Relaxed structures from a DFT study of interstitial H in amorphous In-Zn oxide (In:Zn = 2:1)

They can include metastable forms and reference structures, such as a clean host or a free molecule. Learned potentials proposed many of the starting structures, and made any amorphous part.

A periodic cell (HIn48O96Zn24, charge -1), relaxed in HSE06:
169
Lattice="13.0532 0 0 0 13.0532 0 0 0 13.0532" pbc="T T T"
O 9.867 8.933 0.236
O 6.675 3.689 0.349
Zn 4.525 4.546 0.286
O 0.142 7.811 0.302
In 0.94 12.198 0.354
O 5.218 6.327 0.492
Zn 10.237 10.86 0.456
O 4.745 11.396 0.551
O 5.254 0.959 0.687
Zn 6.565 10.566 0.722
In 11.052 0.749 0.783
O 9.231 12.721 0.768
Zn 3.458 7.199 0.889
O 11.979 11.842 0.867
O 12.587 4.932 1.016
O 2.642 5.457 1.04
In 7.391 5.505 0.99
O 2.443 0.525 1.166
O 12.93 1.542 1.226
O 9.435 4.636 1.172
O 3.285 8.992 1.458
Zn 5.908 2.506 1.731
O 3.991 3.18 1.682
O 7.968 7.42 1.651
In 4.223 12.818 2.016
Zn 7.939 0.007 2.138
In 0.031 6.954 2.141
Zn 8.868 3.052 2.349
In 12.38 3.275 2.286
Zn 9.715 8.436 2.284
O 10.551 2.049 2.368
O 7.072 11.226 2.409
O 1.186 11.526 2.392
O 10.26 10.393 2.545
O 7.412 1.812 2.731
O 11.074 7.125 2.663
In 1.021 0.73 2.823
In 2.675 4.341 2.907
Zn 10.209 5.469 2.866
In 12.26 10.829 2.862
O 6.481 5.431 3.016
O 0.419 8.915 3.033
In 2.463 9.935 3.064
In 6.73 7.51 3.332
O 1.105 2.92 3.406
O 1.249 5.868 3.435
O 3.972 11.482 3.53
O 11.629 4.405 3.806
O 12.284 12.98 3.775
O 9.002 4.3 3.885
O 8.427 8.775 3.884
Zn 5.665 10.587 3.9
O 8.942 12.938 3.917
In 8.716 10.862 3.951
Zn 10.609 0.92 4.063
O 2.428 0.78 4.261
O 5.314 8.7 4.27
O 5.31 0.92 4.441
O 3.478 3.973 4.871
In 7.303 4.825 4.893
In 7.316 0.792 4.955
In 0.008 5.281 5.028
O 12.129 10.369 4.983
O 6.9 11.485 5.047
O 2.297 9.523 5.065
In 0.398 8.722 5.152
Zn 4.846 2.637 5.333
Zn 10.204 3.704 5.349
O 7.093 6.836 5.372
In 3.773 12.825 5.413
In 1.827 2.353 5.485
Zn 12.798 12.238 5.477
O 10.036 1.806 5.678
O 6.7 3.058 5.876
In 8.645 8.204 5.864
O 0.531 6.953 6.073
O 9.229 10.393 6.091
In 5.312 7.989 6.282
O 1.213 4.163 6.378
O 11.591 4.649 6.409
O 1.407 12.192 6.439
O 3.56 1.654 6.597
O 8.815 4.807 6.637
O 10.457 7.813 6.623
O 4.368 11.345 6.623
O 0.155 1.735 6.668
In 2.969 5.135 6.81
In 11.183 10.081 6.849
O 7.81 0.164 6.969
O 4.766 6.091 6.975
In 2.367 10.348 7
In 7.396 11.025 6.962
O 11.495 12.35 7.072
O 7.095 8.834 7.197
O 0.315 9.422 7.341
In 9.908 0.613 7.405
In 10.413 5.904 7.606
O 3.933 8.906 7.604
In 12.625 3.399 7.736
In 7.677 3.6 7.836
In 0.393 0.145 8.005
Zn 0.636 7.423 8.022
O 2.216 6.263 8.44
O 3.651 3.876 8.543
O 8.99 2.115 8.572
In 3.78 1.813 8.684
Zn 5.263 5.112 8.717
H 6.884 5.313 8.657
In 4.646 11.364 8.715
O 12.002 6.797 8.867
Zn 7.548 7.938 8.928
O 10.929 9.898 8.855
O 6.74 11.2 8.896
O 2.631 11.261 8.894
O 5.103 0.318 9.013
In 7.178 0.696 9.014
O 10.998 4.227 8.953
O 6.291 2.747 9.124
O 9.09 6.731 9.138
O 1.828 1.149 9.315
In 3.535 7.785 9.277
O 11.934 1.427 9.403
O 0.685 3.886 9.441
Zn 0.01 9.861 9.376
O 9.116 12.696 9.454
O 0.064 11.794 9.57
O 1.612 8.605 9.655
Zn 9.505 10.831 9.791
In 10.586 8.094 9.862
O 5.808 8.194 9.861
In 2.522 4.786 10.138
O 4.315 5.99 10.249
O 8.574 9.167 10.236
In 10.23 2.723 10.254
In 12.287 5.307 10.338
In 2.034 12.35 10.528
In 6.655 10.003 10.723
In 11.655 12.75 10.697
In 0.431 2.269 10.82
Zn 8.88 5.694 10.838
O 8.54 3.814 10.879
O 4.716 10.893 10.871
O 12.231 8.8 10.985
O 7.011 1 11.204
In 6.608 3.09 11.32
O 1.077 5.918 11.286
O 3.512 0.479 11.47
O 10.31 11.425 11.537
O 11.786 3.601 11.568
O 10.734 6.318 11.586
In 1.15 8.04 11.574
O 0.381 0.342 11.731
O 4.558 3.413 11.706
In 5.522 7.124 11.665
O 10.405 1.174 11.803
In 8.722 12.911 11.755
O 3.354 8.04 11.892
In 5.373 12.746 11.927
O 1.863 3.283 11.968
O 7.557 6.462 12.013
O 1.833 10.876 12.108
O 7.187 11.539 12.102
Zn 11.417 8.032 12.643
O 6.358 8.992 12.615
In 3.66 9.977 12.595
Zn 8.164 8.171 12.838
In 3.346 2.021 12.877
Zn 10.898 4.771 12.953
Zn 1.149 4.854 12.971

A periodic cell (HIn48O96Zn24, charge -1), relaxed in r2SCAN:
169
Lattice="13.0532 0 0 0 13.0532 0 0 0 13.0532" pbc="T T T"
O 9.85 8.866 0.201
Zn 4.504 4.549 0.315
O 0.153 7.805 0.301
In 0.9 12.142 0.339
O 6.605 3.731 0.426
O 5.176 6.334 0.532
Zn 10.236 10.796 0.487
O 4.726 11.456 0.511
O 5.172 1.004 0.636
Zn 6.546 10.59 0.731
In 11.032 0.718 0.835
O 9.213 12.68 0.821
Zn 3.4 7.195 0.923
O 11.975 11.804 0.902
O 2.381 0.531 1.025
O 12.5 4.949 0.996
O 2.582 5.458 1.048
In 7.348 5.56 1.016
O 12.895 1.583 1.195
O 9.38 4.671 1.243
O 3.383 8.995 1.501
O 7.866 7.524 1.585
O 3.95 3.182 1.708
Zn 5.842 2.503 1.775
In 4.113 12.861 1.994
In 13.029 6.912 2.134
Zn 7.923 0.01 2.186
Zn 9.652 8.383 2.232
In 12.297 3.298 2.286
O 10.499 2.047 2.414
Zn 8.797 3.048 2.353
O 7.079 11.219 2.419
O 1.241 11.519 2.389
O 10.275 10.325 2.506
O 7.368 1.79 2.661
O 11.021 7.118 2.709
In 1.007 0.755 2.777
In 12.293 10.769 2.841
In 2.634 4.349 2.93
Zn 10.126 5.475 2.94
O 6.427 5.516 3.033
O 0.455 8.883 2.997
In 2.515 9.915 3.093
In 6.654 7.6 3.314
O 1.025 2.931 3.42
O 1.19 5.853 3.468
O 3.994 11.511 3.525
O 12.291 12.975 3.72
O 11.545 4.411 3.837
O 8.885 4.266 3.932
O 8.414 8.74 3.871
Zn 5.693 10.665 3.928
In 8.783 10.829 3.935
O 9.018 12.923 3.926
O 2.605 0.891 4.036
Zn 10.645 0.949 4.135
O 5.27 8.798 4.306
O 5.379 0.982 4.66
O 3.427 3.996 4.918
In 7.177 4.895 4.929
O 12.16 10.316 4.947
In 7.397 0.643 5.091
In 13.03 5.219 5.078
In 0.408 8.646 5.112
O 2.36 9.362 5.071
O 6.98 11.476 5.082
Zn 10.152 3.676 5.348
In 1.803 2.329 5.433
O 6.984 6.919 5.409
Zn 12.777 12.21 5.408
In 3.728 12.842 5.387
Zn 4.83 2.643 5.498
O 10.409 1.815 5.843
H 7.785 2.252 5.848
In 8.675 8.13 5.848
O 9.315 10.277 6.028
O 0.506 6.913 6.108
O 1.517 12.126 6.167
In 5.322 8.092 6.328
O 6.036 3.874 6.359
O 1.172 4.087 6.426
O 11.571 4.559 6.452
O 4.438 11.341 6.546
O 3.429 1.595 6.633
O 8.784 4.839 6.603
O 10.496 7.729 6.598
O 0.231 1.573 6.657
In 2.978 5.051 6.848
In 11.237 10.004 6.857
In 2.403 10.319 6.942
In 7.547 10.926 6.99
O 11.635 12.212 7.068
O 8.133 12.967 7.068
O 4.622 6.34 7.344
O 7.162 8.832 7.268
O 0.334 9.417 7.342
In 10.155 0.62 7.553
In 10.397 5.846 7.618
In 12.555 3.212 7.733
In 7.673 3.477 7.667
O 3.996 9.082 7.692
In 0.581 12.98 7.909
Zn 0.598 7.381 8.032
O 2.102 6.156 8.451
O 3.603 3.772 8.593
In 4.66 11.489 8.622
In 3.573 1.693 8.747
O 8.781 2.031 8.679
O 2.591 11.652 8.675
O 5.268 0.521 8.774
Zn 5.203 5.037 8.782
O 11.975 6.757 8.874
O 10.867 9.789 8.87
O 6.781 11.258 8.93
In 7.355 0.406 9.026
O 10.889 4.175 8.978
Zn 7.538 7.902 8.991
O 9.021 6.66 9.147
In 3.551 7.646 9.107
O 11.667 1.38 9.214
O 1.635 1.144 9.359
O 6.69 4.08 9.404
Zn 13.033 9.783 9.383
O 0.596 3.798 9.451
O 1.673 8.612 9.613
O 0.048 11.717 9.564
O 9.326 12.608 9.564
In 10.562 7.992 9.931
O 5.786 8.158 9.853
Zn 9.524 10.703 9.931
In 2.465 4.714 10.173
In 10.169 2.684 10.304
In 12.246 5.246 10.331
O 4.221 5.973 10.291
O 8.516 9.096 10.375
In 1.996 12.32 10.551
In 11.567 12.695 10.606
In 6.563 10.003 10.701
Zn 8.788 5.611 10.807
O 4.64 10.978 10.766
In 0.357 2.244 10.894
O 12.259 8.77 10.982
O 7.025 1.07 11.107
O 3.552 0.604 11.226
O 1.026 5.89 11.287
In 6.685 3.219 11.4
O 8.751 3.777 11.354
In 1.179 8.011 11.545
O 11.777 3.552 11.605
O 10.702 6.31 11.569
O 10.314 11.351 11.631
O 0.304 0.293 11.702
O 4.57 3.437 11.704
In 5.434 7.1 11.673
O 10.431 1.118 11.83
In 8.723 12.9 11.827
In 5.356 12.809 11.894
O 1.836 3.3 11.965
O 7.492 6.453 11.984
O 3.323 8.012 11.982
O 1.861 10.853 12.092
O 7.136 11.571 12.075
O 6.243 9.039 12.601
In 3.705 9.95 12.613
Zn 11.433 8.001 12.656
Zn 8.123 8.196 12.721
In 3.343 2.047 12.817
Zn 10.75 4.716 12.921
Zn 1.079 4.862 12.987

A periodic cell (HIn48O96Zn24, charge -1), relaxed in HSE06:
169
Lattice="13.0532 0 0 0 13.0532 0 0 0 13.0532" pbc="T T T"
O 9.865 8.872 0.206
Zn 4.515 4.554 0.307
O 0.157 7.767 0.287
In 0.887 12.197 0.348
O 6.62 3.75 0.408
O 5.177 6.343 0.51
Zn 10.245 10.802 0.491
O 4.73 11.434 0.497
O 5.17 0.983 0.638
Zn 6.548 10.589 0.718
In 11.023 0.718 0.834
O 9.214 12.679 0.811
Zn 3.414 7.21 0.92
O 11.976 11.819 0.913
O 12.514 4.91 0.997
In 7.356 5.565 1.011
O 2.388 0.545 1.055
O 2.588 5.467 1.06
O 12.893 1.543 1.223
O 9.384 4.663 1.231
O 3.355 9.018 1.502
O 7.883 7.513 1.597
Zn 5.856 2.501 1.731
O 3.951 3.188 1.693
In 4.115 12.822 1.952
In 13.039 6.925 2.133
Zn 9.676 8.386 2.237
Zn 7.93 13.052 2.188
In 12.319 3.277 2.292
O 10.515 2.038 2.412
Zn 8.81 3.043 2.36
O 7.08 11.201 2.421
O 1.225 11.536 2.386
O 10.278 10.334 2.526
O 7.375 1.786 2.626
O 11.039 7.103 2.69
In 1.007 0.741 2.804
In 2.632 4.343 2.919
Zn 10.155 5.45 2.919
In 12.284 10.791 2.854
O 6.46 5.521 3.034
O 0.438 8.903 2.996
In 2.49 9.943 3.077
In 6.689 7.587 3.325
O 1.046 2.922 3.409
O 1.185 5.848 3.447
O 3.997 11.529 3.515
O 12.296 12.961 3.748
O 11.57 4.391 3.833
O 8.907 4.265 3.936
O 8.432 8.735 3.882
Zn 5.689 10.649 3.915
In 8.771 10.82 3.943
O 9.001 12.905 3.937
O 2.537 0.864 4.12
Zn 10.635 0.93 4.135
O 5.304 8.772 4.308
O 5.386 0.973 4.67
O 3.427 4.006 4.902
In 7.209 4.89 4.922
O 12.142 10.316 4.961
In 7.392 0.622 5.107
In 13.03 5.238 5.058
In 0.412 8.685 5.108
O 2.325 9.452 5.055
O 6.965 11.461 5.095
In 1.791 2.337 5.45
Zn 10.166 3.668 5.355
O 7.014 6.904 5.413
Zn 12.779 12.193 5.436
In 3.75 12.858 5.392
Zn 4.831 2.652 5.473
O 10.422 1.806 5.844
H 7.812 2.225 5.816
In 8.672 8.144 5.857
O 9.303 10.279 6.04
O 0.463 6.944 6.063
O 6.083 3.845 6.317
In 5.336 8.052 6.317
O 1.474 12.141 6.266
O 1.179 4.115 6.396
O 11.577 4.592 6.441
O 3.436 1.621 6.627
O 8.793 4.813 6.62
O 10.462 7.733 6.637
O 4.396 11.376 6.59
O 0.232 1.62 6.697
In 2.995 5.043 6.831
In 11.226 10.013 6.867
In 2.404 10.342 6.96
In 7.534 10.919 6.995
O 11.6 12.222 7.082
O 8.124 12.952 7.085
O 4.641 6.297 7.32
O 7.152 8.827 7.259
O 0.327 9.412 7.352
In 10.131 0.632 7.547
In 10.385 5.84 7.616
O 3.954 9.009 7.605
In 12.562 3.264 7.716
In 7.665 3.477 7.674
In 0.504 13.019 7.942
Zn 0.584 7.376 7.995
O 2.106 6.162 8.409
O 3.58 3.78 8.593
In 3.564 1.713 8.718
O 8.77 2.025 8.667
In 4.654 11.546 8.655
O 2.609 11.569 8.746
O 5.258 0.555 8.8
Zn 5.183 5.038 8.81
O 11.975 6.73 8.865
O 10.869 9.791 8.871
O 6.748 11.258 8.916
In 7.349 0.402 9.035
O 10.904 4.153 8.96
Zn 7.545 7.92 8.995
In 3.541 7.648 9.077
O 11.645 1.342 9.221
O 9.033 6.667 9.156
O 1.654 1.135 9.356
O 0.595 3.796 9.441
O 6.662 4.051 9.391
Zn 0.004 9.793 9.386
O 1.683 8.59 9.629
O 0.042 11.732 9.583
O 9.272 12.608 9.605
In 10.581 7.988 9.891
O 5.777 8.165 9.852
Zn 9.542 10.705 9.95
In 2.439 4.742 10.138
In 10.174 2.673 10.293
In 12.232 5.234 10.324
O 4.192 5.997 10.289
O 8.508 9.113 10.359
In 1.991 12.337 10.557
In 11.574 12.713 10.631
In 6.562 10.007 10.702
Zn 8.803 5.62 10.829
O 4.66 10.981 10.786
In 0.376 2.26 10.89
O 12.263 8.74 10.962
O 7.02 1.067 11.111
O 3.544 0.581 11.27
O 8.745 3.766 11.305
O 1.012 5.872 11.271
In 6.691 3.209 11.393
In 1.175 7.974 11.536
O 11.783 3.539 11.579
O 10.712 6.295 11.562
O 10.339 11.367 11.633
O 0.304 0.325 11.699
O 4.594 3.418 11.716
In 5.434 7.122 11.668
O 10.422 1.125 11.842
In 8.725 12.9 11.821
In 5.36 12.805 11.895
O 1.855 3.299 11.951
O 7.489 6.455 11.986
O 3.311 8.032 12.001
O 1.853 10.912 12.118
O 7.14 11.578 12.068
Zn 11.434 7.991 12.637
O 6.276 9.033 12.59
In 3.663 9.968 12.608
Zn 8.133 8.191 12.733
In 3.355 2.049 12.818
Zn 10.781 4.713 12.929
Zn 1.1 4.861 12.987

A periodic cell (HIn48O96Zn24, charge -1), relaxed in r2SCAN:
169
Lattice="13.0532 0 0 0 13.0532 0 0 0 13.0532" pbc="T T T"
O 9.845 8.929 0.225
O 0.128 7.846 0.315
Zn 4.371 4.604 0.362
Zn 10.223 10.859 0.436
In 0.98 12.174 0.351
O 4.74 11.473 0.546
O 5.273 1.034 0.627
O 5.233 6.299 0.55
O 7.058 3.533 0.686
Zn 6.541 10.624 0.691
O 9.218 12.703 0.733
In 11.046 0.751 0.779
O 11.976 11.846 0.832
Zn 3.442 7.213 0.898
O 12.613 4.982 1.031
O 2.622 5.47 1.03
In 7.382 5.542 1.099
O 2.467 0.526 1.223
O 12.914 1.61 1.18
O 9.493 4.743 1.206
O 3.315 8.986 1.471
O 7.931 7.479 1.685
O 4.002 3.214 1.772
Zn 5.858 2.486 1.874
In 4.321 12.887 2.117
Zn 7.954 13.036 2.112
In 13.045 6.953 2.152
O 10.482 2.074 2.338
Zn 8.774 3.085 2.272
In 12.308 3.304 2.287
Zn 9.687 8.438 2.295
O 7.058 11.224 2.387
O 1.165 11.515 2.388
O 10.235 10.387 2.507
O 11.046 7.155 2.738
In 0.978 0.761 2.781
O 7.398 1.735 2.77
In 12.239 10.83 2.836
In 2.613 4.381 2.938
Zn 10.164 5.504 2.952
O 0.403 8.91 3.028
O 6.455 5.427 3.087
In 2.429 9.904 3.073
O 1.046 2.962 3.42
In 6.71 7.499 3.402
O 1.248 5.922 3.479
O 3.912 11.395 3.529
O 12.249 12.996 3.729
O 11.601 4.44 3.824
O 8.959 4.275 3.898
O 8.409 8.775 3.913
Zn 5.63 10.566 3.896
In 8.714 10.864 3.945
O 8.963 12.931 3.899
Zn 10.584 0.949 4.046
O 5.137 0.759 4.09
O 2.361 0.797 4.231
O 5.29 8.696 4.329
In 7.228 0.789 4.837
O 3.44 3.965 4.875
Zn 4.716 2.506 4.992
In 7.271 4.74 5.006
O 12.117 10.385 4.962
O 6.867 11.518 4.989
In 0.004 5.256 5.064
O 2.29 9.433 5.087
In 0.345 8.695 5.151
Zn 10.139 3.69 5.383
O 7.094 6.801 5.441
Zn 12.784 12.272 5.433
In 3.625 12.71 5.358
In 1.787 2.349 5.484
O 6.563 2.808 5.495
O 10.166 1.808 5.707
In 8.649 8.201 5.891
O 0.46 6.943 6.12
O 9.217 10.39 6.084
In 5.322 7.97 6.335
O 1.451 12.148 6.337
O 1.214 4.146 6.439
O 11.567 4.597 6.428
O 3.582 1.573 6.498
O 10.47 7.803 6.638
O 4.447 11.362 6.626
O 0.15 1.683 6.656
O 8.742 4.708 6.732
In 11.181 10.125 6.844
O 7.843 0.131 6.892
In 3.033 5.059 6.863
In 7.358 11.04 6.915
In 2.353 10.279 7.004
H 6.258 2.438 7.08
O 4.827 6.068 7.101
O 11.532 12.346 7.059
O 7.091 8.859 7.226
O 0.299 9.427 7.347
In 9.909 0.646 7.413
In 10.405 5.891 7.593
O 3.965 8.943 7.665
In 12.583 3.328 7.762
In 0.454 0.083 7.968
Zn 0.64 7.412 8.043
O 6.143 2.358 8.07
O 2.228 6.253 8.441
In 7.744 3.951 8.457
In 3.841 1.747 8.569
O 3.688 3.828 8.606
O 8.922 2.14 8.67
In 4.632 11.343 8.719
Zn 5.379 5.084 8.801
O 2.593 11.335 8.819
In 7.186 0.63 8.914
O 11.993 6.8 8.87
Zn 7.545 7.922 8.927
O 10.924 9.892 8.853
O 6.762 11.264 8.893
O 10.959 4.237 8.983
O 9.049 6.688 9.145
O 1.847 1.134 9.281
In 3.555 7.76 9.31
O 5.072 0.278 9.358
O 11.944 1.454 9.385
Zn 13.039 9.84 9.368
O 9.196 12.691 9.398
O 0.667 3.879 9.452
O 1.621 8.615 9.64
O 0.053 11.773 9.556
Zn 9.484 10.821 9.755
In 10.574 8.088 9.867
O 5.819 8.164 9.868
In 2.51 4.787 10.129
O 8.565 9.158 10.226
In 10.263 2.704 10.278
In 12.289 5.314 10.345
O 4.329 5.954 10.288
In 2.009 12.317 10.526
In 6.642 10.003 10.704
In 11.629 12.736 10.662
In 0.49 2.245 10.817
O 8.467 3.861 10.764
O 4.668 10.842 10.849
Zn 8.9 5.756 10.919
O 12.232 8.824 10.987
O 7.059 1.119 11.101
O 1.077 5.953 11.291
O 10.274 11.405 11.52
O 3.384 0.448 11.57
O 11.793 3.621 11.613
O 10.727 6.35 11.588
In 1.162 8.106 11.594
O 0.364 0.322 11.726
In 6.758 3.097 11.742
In 5.519 7.1 11.695
In 8.706 12.919 11.716
O 10.394 1.176 11.795
In 5.319 12.808 11.807
O 4.723 3.426 11.894
O 3.377 8.026 11.912
O 1.94 3.317 11.953
O 7.123 11.605 12.037
O 7.548 6.437 12.089
O 1.803 10.789 12.092
Zn 11.416 8.076 12.648
O 6.337 9.015 12.613
In 3.689 9.989 12.628
Zn 1.125 4.86 12.945
Zn 8.131 8.195 12.873
In 3.362 2.01 12.95
Zn 10.922 4.82 12.983

A periodic cell (HIn48O96Zn24, charge -1), relaxed in HSE06:
169
Lattice="13.0532 0 0 0 13.0532 0 0 0 13.0532" pbc="T T T"
O 9.864 8.934 0.226
O 0.134 7.817 0.298
Zn 4.377 4.613 0.368
Zn 10.227 10.866 0.436
In 0.974 12.198 0.36
O 5.239 6.309 0.532
O 5.268 1.017 0.646
O 4.743 11.462 0.554
O 7.064 3.543 0.68
Zn 6.541 10.619 0.683
O 9.214 12.707 0.716
In 11.031 0.753 0.784
O 11.974 11.863 0.833
Zn 3.457 7.232 0.901
O 12.623 4.951 1.032
O 2.629 5.477 1.042
In 7.392 5.546 1.088
O 2.471 0.536 1.235
O 12.901 1.586 1.208
O 9.494 4.734 1.201
O 3.3 9.009 1.488
O 7.947 7.471 1.688
O 3.997 3.216 1.765
Zn 5.867 2.487 1.853
In 13.05 6.971 2.147
In 4.31 12.874 2.102
Zn 7.96 13.019 2.11
O 10.488 2.067 2.338
Zn 8.777 3.082 2.284
In 12.325 3.29 2.292
Zn 9.71 8.44 2.294
O 7.063 11.203 2.392
O 1.146 11.529 2.384
O 10.238 10.396 2.526
O 11.061 7.142 2.727
In 0.974 0.75 2.789
O 7.396 1.72 2.766
In 2.608 4.379 2.93
Zn 10.191 5.48 2.933
In 12.227 10.854 2.854
O 0.385 8.932 3.03
O 6.492 5.427 3.081
In 2.409 9.932 3.065
O 1.068 2.945 3.409
In 6.743 7.482 3.406
O 1.235 5.915 3.455
O 3.913 11.408 3.522
O 12.246 12.987 3.749
O 11.623 4.419 3.825
O 8.978 4.272 3.906
O 8.425 8.768 3.92
Zn 5.622 10.547 3.884
In 8.695 10.854 3.948
O 8.937 12.914 3.913
Zn 10.567 0.933 4.043
O 5.117 0.767 4.093
O 2.275 0.746 4.298
O 5.321 8.667 4.321
In 7.207 0.783 4.824
O 3.44 3.983 4.859
Zn 4.718 2.529 5.003
In 7.298 4.732 4.999
In 0.001 5.282 5.046
O 12.104 10.396 4.985
O 6.843 11.499 5.007
O 2.256 9.515 5.076
In 0.348 8.736 5.151
In 3.644 12.735 5.344
Zn 10.155 3.684 5.39
O 7.117 6.783 5.435
In 1.765 2.349 5.488
O 6.571 2.81 5.47
Zn 12.779 12.282 5.464
O 10.169 1.803 5.703
In 8.647 8.202 5.891
O 0.418 6.976 6.077
O 9.213 10.389 6.085
In 5.337 7.947 6.318
O 1.221 4.17 6.4
O 11.57 4.634 6.418
O 1.39 12.167 6.44
O 3.568 1.603 6.484
O 0.145 1.726 6.696
O 8.745 4.694 6.745
O 10.433 7.802 6.681
O 4.354 11.395 6.653
In 3.054 5.039 6.845
O 7.825 0.13 6.882
In 11.172 10.148 6.855
In 7.371 11.033 6.918
In 2.349 10.317 7.012
H 6.286 2.434 7.061
O 4.828 6.061 7.093
O 11.484 12.371 7.085
O 7.091 8.844 7.209
In 9.867 0.657 7.396
O 0.306 9.424 7.361
In 10.387 5.882 7.595
O 3.94 8.9 7.59
In 12.605 3.392 7.74
In 0.38 0.125 8.014
O 6.168 2.362 8.045
Zn 0.627 7.402 8.009
O 2.222 6.235 8.393
In 3.822 1.752 8.548
In 7.749 3.939 8.462
O 3.681 3.823 8.602
O 8.938 2.135 8.675
In 4.621 11.369 8.736
Zn 5.381 5.084 8.812
O 10.925 9.902 8.85
In 7.168 0.634 8.911
O 11.993 6.771 8.861
Zn 7.547 7.941 8.932
O 2.611 11.228 8.901
O 6.715 11.227 8.862
O 10.976 4.214 8.97
O 9.063 6.702 9.156
In 3.554 7.746 9.237
O 5.064 0.298 9.303
O 1.858 1.122 9.282
O 11.964 1.417 9.439
O 0.67 3.877 9.443
Zn 0.03 9.844 9.374
O 9.09 12.683 9.418
O 0.066 11.778 9.588
O 1.641 8.562 9.652
In 10.593 8.09 9.818
Zn 9.499 10.83 9.767
O 5.806 8.172 9.868
In 2.496 4.805 10.091
O 8.559 9.173 10.218
In 10.28 2.69 10.274
In 12.275 5.302 10.343
O 4.297 5.983 10.274
In 2.032 12.335 10.528
In 6.64 10.009 10.703
In 11.681 12.738 10.732
In 0.503 2.256 10.813
O 8.494 3.841 10.786
Zn 8.895 5.751 10.915
O 4.691 10.865 10.877
O 12.244 8.787 10.957
O 7.039 1.117 11.11
O 1.069 5.92 11.278
O 10.295 11.429 11.511
O 3.421 0.457 11.566
O 11.804 3.61 11.594
O 10.733 6.328 11.586
In 1.171 8.047 11.583
O 0.4 0.348 11.744
In 6.777 3.095 11.744
In 5.51 7.119 11.687
In 8.708 12.926 11.693
O 10.393 1.177 11.805
In 5.333 12.799 11.84
O 1.955 3.305 11.946
O 4.753 3.423 11.915
O 3.365 8.037 11.965
O 7.136 11.608 12.034
O 7.54 6.434 12.084
O 1.82 10.848 12.111
Zn 11.419 8.062 12.618
O 6.364 9.013 12.6
In 3.667 10.003 12.633
In 3.38 2.011 12.943
Zn 1.144 4.848 12.948
Zn 8.146 8.184 12.872
Zn 10.937 4.813 12.983
